Relaxed structures from a DFT study of ZnMe2 adsorbed on fluorinated bixbyite In2O3(111), with 10.1 F per nm²

They can include metastable forms and reference structures, such as a clean host or a free molecule. Learned potentials proposed many of the starting structures, and made any amorphous part.

A slab (C2F18H6In48O63Zn), relaxed in r2SCAN+rVV10 with the first 40 atoms held:
138
Lattice="14.3236 0 0 -7.1618 12.4046 0 0 0 30" pbc="T T F"
O -0.072 6.263 5
O 1.769 9.211 5
O -1.705 9.331 5
O 3.417 6.011 5.369
O -3.668 6.436 5.37
O 0.243 12.359 5.369
O 10.505 0.03 5.508
O 8.788 2.981 5.468
O 1.933 3.287 5.507
O 5.347 3.3 5.468
O 7.343 6.12 5.468
O 9.039 9.083 5.508
In -0.003 8.268 5.784
In 6.966 1.944 5.857
In 9.152 5.06 5.857
In 5.36 5.396 5.857
In -1.804 5.543 5.966
In 3.259 8.071 5.965
In -1.462 11.191 5.966
In 10.611 2.016 6.104
In 3.6 2.203 6.105
In 1.517 5.307 6.093
In 7.268 8.181 6.105
In -3.327 8.433 6.094
In 1.802 11.065 6.093
In 0.326 2.225 6.333
In -5.4 11.005 6.333
In 5.066 11.575 6.333
O 1.904 0.682 6.372
O 12.775 1.308 6.37
O 6.798 10.41 6.373
O 5.116 0.781 6.595
O 11.085 4.04 6.595
O 5.277 7.579 6.595
O -0.346 4.232 6.854
O 3.665 9.989 6.854
O -3.326 10.585 6.854
O 1.596 7.308 7.069
O -1.633 7.364 7.07
O 0.03 10.133 7.069
O 7.243 2.193 7.923
O 5.44 5.066 7.94
O 8.758 5.133 7.917
O 10.541 1.803 8.213
O 3.437 2.388 8.211
O 7.491 8.148 8.267
O 1.898 4.92 8.361
O -3.956 8.302 8.38
O 1.977 11.604 8.355
O 0.316 1.991 8.497
O -5.61 11.154 8.487
O 5.314 11.664 8.468
In 5.358 1.298 8.733
In 10.514 4.023 8.745
In 2.058 0.85 8.849
In 12.584 1.336 8.774
In 5.625 7.092 8.796
In 6.879 10.184 8.821
In 7.162 4.081 8.935
In 0 4.184 8.985
In -3.571 10.295 8.966
In 3.562 10.314 8.974
In 8.729 1.143 9.105
In 3.768 4.314 9.112
In 1.744 6.99 9.12
In -2.117 7.362 9.133
In 0.25 10.475 9.142
In 8.984 6.906 9.244
O -1.932 3.359 9.531
O 5.203 9.045 9.542
O -3.228 12.343 9.479
O -0.301 6.329 9.589
O -1.584 9.462 9.562
O 6.837 0.108 9.671
O 10.803 5.872 9.656
O 3.803 6.494 9.735
O 1.828 9.048 9.723
O 5.47 3.117 9.886
O 8.907 3.238 9.97
O 7.114 5.907 9.991
O 12.772 0.911 10.887
O 1.825 0.885 10.975
O 7.195 10.461 10.959
O 3.727 10.77 11.043
O 0.169 4.037 11.123
O -3.833 10.199 11.104
O 9.071 0.791 11.171
O 3.277 4.199 11.194
F 1.655 6.489 11.319
O 8.923 7.421 11.434
O -2.139 7.462 11.518
O 0.178 10.56 11.507
In -1.593 2.932 11.658
F 5.825 7.364 11.675
In -1.708 9.46 11.724
In -3.623 12.26 11.673
In 0.121 0.049 11.827
In -0.451 6.173 11.756
In 5.334 9.489 11.761
In 7.105 0.194 11.864
In 4.902 3.087 11.942
In 3.741 6.379 11.91
In 1.992 9.561 11.911
O 5.199 1.065 12.027
F 7.009 3.518 12.038
In 10.916 0.157 12.088
In 9.111 2.833 12.052
In 7.395 5.926 12.054
In 8.762 9.435 12.127
F -2.208 4.894 12.176
O 3.595 8.392 12.443
In 1.67 3.778 12.545
F 0.208 8.184 12.519
O 11.033 2.182 12.625
O 9.146 4.838 12.704
F 5.344 5.129 12.67
In -3.763 6.609 12.655
F 0.084 2.044 12.924
F -2.112 11.069 12.945
F -5.442 11.504 12.991
F 5.573 11.617 12.961
F 3.139 2.492 13.245
F 6.938 9.154 13.178
F 2.412 11.264 13.232
F 7.881 1.505 13.337
F -4.092 8.771 13.422
F 0.215 5.119 13.451
F 2.798 5.347 13.495
F 7.502 6.31 14.089
Zn 8.71 4.815 14.633
C -3.106 6.3 14.698
H -2.178 6.862 14.83
H -2.909 5.247 14.897
H -3.836 6.709 15.399
H 9.552 2.975 16.124
C 8.852 3.802 16.248
H 7.879 3.395 16.524
H 9.204 4.445 17.055

A slab (C2F18H6In48O63Zn), relaxed in r2SCAN+rVV10 with the first 40 atoms held:
138
Lattice="14.3236 0 0 -7.1618 12.4046 0 0 0 30" pbc="T T F"
O -0.072 6.263 5
O 1.769 9.211 5
O -1.705 9.331 5
O 3.417 6.011 5.369
O -3.668 6.436 5.37
O 0.243 12.359 5.369
O 10.505 0.03 5.508
O 8.788 2.981 5.468
O 1.933 3.287 5.507
O 5.347 3.3 5.468
O 7.343 6.12 5.468
O 9.039 9.083 5.508
In -0.003 8.268 5.784
In 6.966 1.944 5.857
In 9.152 5.06 5.857
In 5.36 5.396 5.857
In -1.804 5.543 5.966
In 3.259 8.071 5.965
In -1.462 11.191 5.966
In 10.611 2.016 6.104
In 3.6 2.203 6.105
In 1.517 5.307 6.093
In 7.268 8.181 6.105
In -3.327 8.433 6.094
In 1.802 11.065 6.093
In 0.326 2.225 6.333
In -5.4 11.005 6.333
In 5.066 11.575 6.333
O 1.904 0.682 6.372
O 12.775 1.308 6.37
O 6.798 10.41 6.373
O 5.116 0.781 6.595
O 11.085 4.04 6.595
O 5.277 7.579 6.595
O -0.346 4.232 6.854
O 3.665 9.989 6.854
O -3.326 10.585 6.854
O 1.596 7.308 7.069
O -1.633 7.364 7.07
O 0.03 10.133 7.069
O 7.243 2.193 7.923
O 5.44 5.066 7.94
O 8.758 5.133 7.917
O 10.541 1.802 8.213
O 3.437 2.388 8.211
O 7.491 8.148 8.267
O 1.898 4.92 8.362
O -3.956 8.302 8.38
O 1.977 11.604 8.355
O 0.316 1.991 8.497
O -5.61 11.154 8.487
O 5.314 11.664 8.468
In 5.358 1.298 8.733
In 10.514 4.023 8.745
In 2.058 0.85 8.849
In 12.584 1.336 8.774
In 5.625 7.092 8.795
In 6.879 10.184 8.821
In 7.162 4.081 8.935
In 0 4.184 8.985
In -3.571 10.295 8.966
In 3.562 10.314 8.974
In 8.729 1.143 9.105
In 3.768 4.314 9.112
In 1.744 6.99 9.12
In -2.117 7.362 9.133
In 0.25 10.475 9.142
In 8.984 6.906 9.244
O -1.933 3.359 9.531
O 5.203 9.045 9.542
O -3.228 12.343 9.479
O -0.302 6.33 9.589
O -1.584 9.462 9.562
O 6.837 0.108 9.671
O 10.803 5.872 9.655
O 3.803 6.494 9.735
O 1.828 9.048 9.723
O 5.47 3.117 9.886
O 8.907 3.238 9.97
O 7.114 5.907 9.99
O 12.771 0.911 10.887
O 1.825 0.885 10.975
O 7.195 10.461 10.959
O 3.727 10.77 11.044
O 0.169 4.037 11.123
O -3.833 10.199 11.104
O 9.071 0.79 11.171
O 3.276 4.199 11.194
F 1.655 6.489 11.319
O 8.924 7.421 11.434
O -2.14 7.462 11.52
O 0.178 10.56 11.507
In -1.593 2.932 11.658
F 5.824 7.365 11.674
In -1.708 9.46 11.724
In -3.623 12.26 11.673
In 0.121 0.049 11.827
In -0.451 6.173 11.757
In 5.334 9.489 11.761
In 7.105 0.194 11.864
In 4.902 3.087 11.942
In 3.741 6.379 11.91
In 1.992 9.561 11.911
O 5.199 1.065 12.028
F 7.008 3.518 12.038
In 10.916 0.157 12.088
In 9.111 2.833 12.052
In 7.395 5.926 12.054
In 8.761 9.435 12.127
F -2.208 4.894 12.177
O 3.595 8.392 12.443
In 1.67 3.779 12.545
F 0.208 8.184 12.519
O 11.033 2.181 12.625
O 9.146 4.838 12.704
F 5.344 5.129 12.67
In -3.763 6.61 12.657
F 0.084 2.044 12.924
F -2.112 11.069 12.945
F -5.442 11.504 12.991
F 5.573 11.617 12.962
F 3.139 2.492 13.245
F 6.937 9.154 13.178
F 2.413 11.264 13.232
F 7.881 1.505 13.338
F -4.093 8.771 13.423
F 0.215 5.119 13.451
F 2.798 5.347 13.495
F 7.503 6.312 14.088
Zn 8.708 4.812 14.63
C -3.113 6.299 14.702
H -2.197 6.875 14.845
H -2.9 5.248 14.896
H -3.855 6.689 15.401
H 9.691 3.131 16.22
C 8.831 3.8 16.248
H 7.93 3.202 16.384
H 8.935 4.476 17.098

A slab (C2F18H6In48O63Zn), relaxed in r2SCAN+rVV10 with the first 40 atoms held:
138
Lattice="14.3236 0 0 -7.1618 12.4046 0 0 0 30" pbc="T T F"
O -0.072 6.263 5
O 1.769 9.211 5
O -1.705 9.331 5
O 3.417 6.011 5.369
O -3.668 6.436 5.37
O 0.243 12.359 5.369
O 10.505 0.03 5.508
O 8.788 2.981 5.468
O 1.933 3.287 5.507
O 5.347 3.3 5.468
O 7.343 6.12 5.468
O 9.039 9.083 5.508
In -0.003 8.268 5.784
In 6.966 1.944 5.857
In 9.152 5.06 5.857
In 5.36 5.396 5.857
In -1.804 5.543 5.966
In 3.259 8.071 5.965
In -1.462 11.191 5.966
In 10.611 2.016 6.104
In 3.6 2.203 6.105
In 1.517 5.307 6.093
In 7.268 8.181 6.105
In -3.327 8.433 6.094
In 1.802 11.065 6.093
In 0.326 2.225 6.333
In -5.4 11.005 6.333
In 5.066 11.575 6.333
O 1.904 0.682 6.372
O 12.775 1.308 6.37
O 6.798 10.41 6.373
O 5.116 0.781 6.595
O 11.085 4.04 6.595
O 5.277 7.579 6.595
O -0.346 4.232 6.854
O 3.665 9.989 6.854
O -3.326 10.585 6.854
O 1.596 7.308 7.069
O -1.633 7.364 7.07
O 0.03 10.133 7.069
O 7.244 2.197 7.923
O 5.424 5.046 7.936
O 8.791 5.147 7.929
O 10.558 1.814 8.22
O 3.436 2.371 8.223
O 7.46 8.171 8.241
O 1.978 11.617 8.35
O 1.903 4.92 8.371
O -3.933 8.281 8.371
O 0.317 1.997 8.515
O -5.602 11.144 8.502
O 5.317 11.672 8.476
In 5.359 1.284 8.732
In 12.589 1.346 8.787
In 10.512 4.026 8.76
In 5.601 7.085 8.788
In 6.873 10.194 8.828
In 2.06 0.841 8.869
In 7.151 4.072 8.942
In 0.01 4.186 8.99
In -3.572 10.286 8.974
In 3.559 10.325 8.968
In 8.739 1.155 9.105
In 3.768 4.298 9.127
In 8.918 6.934 9.148
In 1.76 6.997 9.119
In -2.076 7.381 9.119
In 0.255 10.492 9.135
O 5.194 9.044 9.536
O -3.218 12.322 9.507
O -1.94 3.397 9.565
O -0.289 6.328 9.599
O -1.575 9.469 9.572
O 6.851 0.116 9.68
O 1.82 9.061 9.728
O 10.775 5.909 9.781
O 3.802 6.485 9.752
O 5.47 3.089 9.904
O 8.907 3.237 9.957
O 7.054 5.889 9.974
O 12.796 0.928 10.902
O 1.842 0.842 11.007
O 7.194 10.434 10.985
O 3.73 10.795 11.036
O -3.806 10.149 11.142
O 9.097 0.823 11.172
O 0.171 4.057 11.151
O 3.284 4.178 11.211
O 8.782 7.505 11.217
F 1.685 6.503 11.327
O -2.051 7.458 11.511
O 0.178 10.588 11.537
In -1.572 2.948 11.689
F 5.827 7.379 11.711
In -1.665 9.469 11.739
In 5.328 9.494 11.731
In -3.597 12.229 11.7
In 0.13 0.021 11.846
In -0.377 6.177 11.788
In 7.152 0.232 11.87
In 3.766 6.385 11.929
In 2.002 9.59 11.91
In 4.916 3.066 11.96
F 7.034 3.533 12.05
In 10.517 6.433 11.958
In 10.93 0.182 12.087
O 5.225 1.037 12.074
In 9.136 2.89 12.074
In 7.389 5.886 12.055
In 8.798 9.374 12.143
F -2.174 4.949 12.355
O 3.597 8.412 12.427
O 9.228 4.936 12.46
F 0.234 8.201 12.534
O 11.053 2.209 12.631
In 1.694 3.762 12.57
F 5.351 5.115 12.688
F 0.116 2.045 12.937
F -2.183 10.999 13.022
F -5.424 11.411 13.016
F 5.577 11.624 12.976
F 6.956 9.203 13.249
F 2.429 11.289 13.234
F 7.935 1.541 13.344
F 3.164 2.474 13.269
F -4.104 8.217 13.28
F 0.27 5.12 13.486
F 2.828 5.344 13.507
F 7.48 6.609 13.955
H 4.263 8.447 14.838
H 4.633 6.694 15.003
Zn 6.734 8.04 15.184
C 4.804 7.694 15.416
H 9.166 8.632 15.607
C 8.254 8.897 16.141
H 8.086 9.973 16.143
H 4.485 7.721 16.456
H 8.26 8.503 17.156

A slab (C2F18H6In48O63Zn), relaxed in r2SCAN+rVV10 with the first 40 atoms held:
138
Lattice="14.3236 0 0 -7.1618 12.4046 0 0 0 30" pbc="T T F"
O -0.072 6.263 5
O 1.769 9.211 5
O -1.705 9.331 5
O 3.417 6.011 5.369
O -3.668 6.436 5.37
O 0.243 12.359 5.369
O 10.505 0.03 5.508
O 8.788 2.981 5.468
O 1.933 3.287 5.507
O 5.347 3.3 5.468
O 7.343 6.12 5.468
O 9.039 9.083 5.508
In -0.003 8.268 5.784
In 6.966 1.944 5.857
In 9.152 5.06 5.857
In 5.36 5.396 5.857
In -1.804 5.543 5.966
In 3.259 8.071 5.965
In -1.462 11.191 5.966
In 10.611 2.016 6.104
In 3.6 2.203 6.105
In 1.517 5.307 6.093
In 7.268 8.181 6.105
In -3.327 8.433 6.094
In 1.802 11.065 6.093
In 0.326 2.225 6.333
In -5.4 11.005 6.333
In 5.066 11.575 6.333
O 1.904 0.682 6.372
O 12.775 1.308 6.37
O 6.798 10.41 6.373
O 5.116 0.781 6.595
O 11.085 4.04 6.595
O 5.277 7.579 6.595
O -0.346 4.232 6.854
O 3.665 9.989 6.854
O -3.326 10.585 6.854
O 1.596 7.308 7.069
O -1.633 7.364 7.07
O 0.03 10.133 7.069
O 7.246 2.197 7.927
O 5.42 5.044 7.937
O 8.793 5.148 7.934
O 10.558 1.817 8.227
O 3.436 2.37 8.227
O 7.46 8.171 8.245
O 1.899 4.924 8.384
O -3.931 8.281 8.381
O 1.976 11.62 8.354
O 0.316 1.998 8.523
O -5.6 11.141 8.513
O 5.316 11.669 8.483
In 5.361 1.284 8.727
In 12.589 1.344 8.789
In 10.516 4.027 8.76
In 5.596 7.086 8.771
In 6.873 10.193 8.819
In 2.06 0.841 8.869
In 7.15 4.073 8.938
In 0.006 4.186 8.993
In -3.561 10.288 8.969
In 3.555 10.325 8.961
In 8.741 1.159 9.11
In 3.766 4.295 9.125
In 8.918 6.933 9.145
In 1.752 7 9.118
In -2.077 7.381 9.118
In 0.258 10.495 9.133
O 5.192 9.043 9.538
O -3.214 12.322 9.513
O -1.94 3.394 9.577
O -0.296 6.331 9.614
O -1.565 9.463 9.58
O 6.851 0.119 9.689
O 1.821 9.06 9.74
O 10.776 5.91 9.799
O 3.803 6.495 9.752
O 5.47 3.089 9.91
O 8.908 3.251 9.972
O 7.039 5.891 9.973
O 12.792 0.918 10.915
O 1.845 0.834 11.014
O 7.189 10.411 11.008
O 3.717 10.793 11.034
O -3.788 10.144 11.143
O 9.1 0.829 11.181
O 0.17 4.064 11.165
O 3.287 4.19 11.218
O 8.774 7.49 11.224
F 1.684 6.51 11.335
O -2.058 7.467 11.559
O 0.189 10.597 11.553
In -1.57 2.945 11.696
In -1.642 9.477 11.742
In 5.318 9.502 11.707
In -3.588 12.227 11.699
In -0.383 6.18 11.798
F 5.855 7.4 11.757
In 0.133 0.02 11.852
In 7.153 0.243 11.873
In 3.767 6.387 11.908
In 2.009 9.589 11.915
In 4.914 3.066 11.96
In 7.387 5.872 12.04
In 10.515 6.427 11.967
In 10.931 0.182 12.089
O 5.225 1.04 12.1
In 9.141 2.896 12.083
F 7.032 3.539 12.064
In 8.816 9.379 12.108
F -2.178 4.945 12.374
O 9.213 4.947 12.51
F 0.25 8.207 12.549
O 3.616 8.413 12.467
O 11.055 2.209 12.646
In 1.697 3.782 12.578
F 5.353 5.128 12.689
F 0.115 2.04 12.947
F -2.19 10.991 13.039
F -5.429 11.399 13.024
F 5.577 11.58 12.978
F 3.168 2.51 13.298
F -4.208 8.188 13.34
F 7.011 9.166 13.32
F 2.458 11.277 13.256
F 7.942 1.548 13.357
F 0.28 5.134 13.504
F 2.842 5.38 13.517
F 7.362 6.537 14.013
H 4.404 8.21 14.709
Zn 6.897 8.062 15.067
H 4.881 6.62 15.501
C 4.878 7.706 15.55
H 8.753 9.148 16.278
H 4.679 8.131 16.524
C 7.704 9.047 16.562
H 7.221 10.018 16.635
H 7.597 8.485 17.485
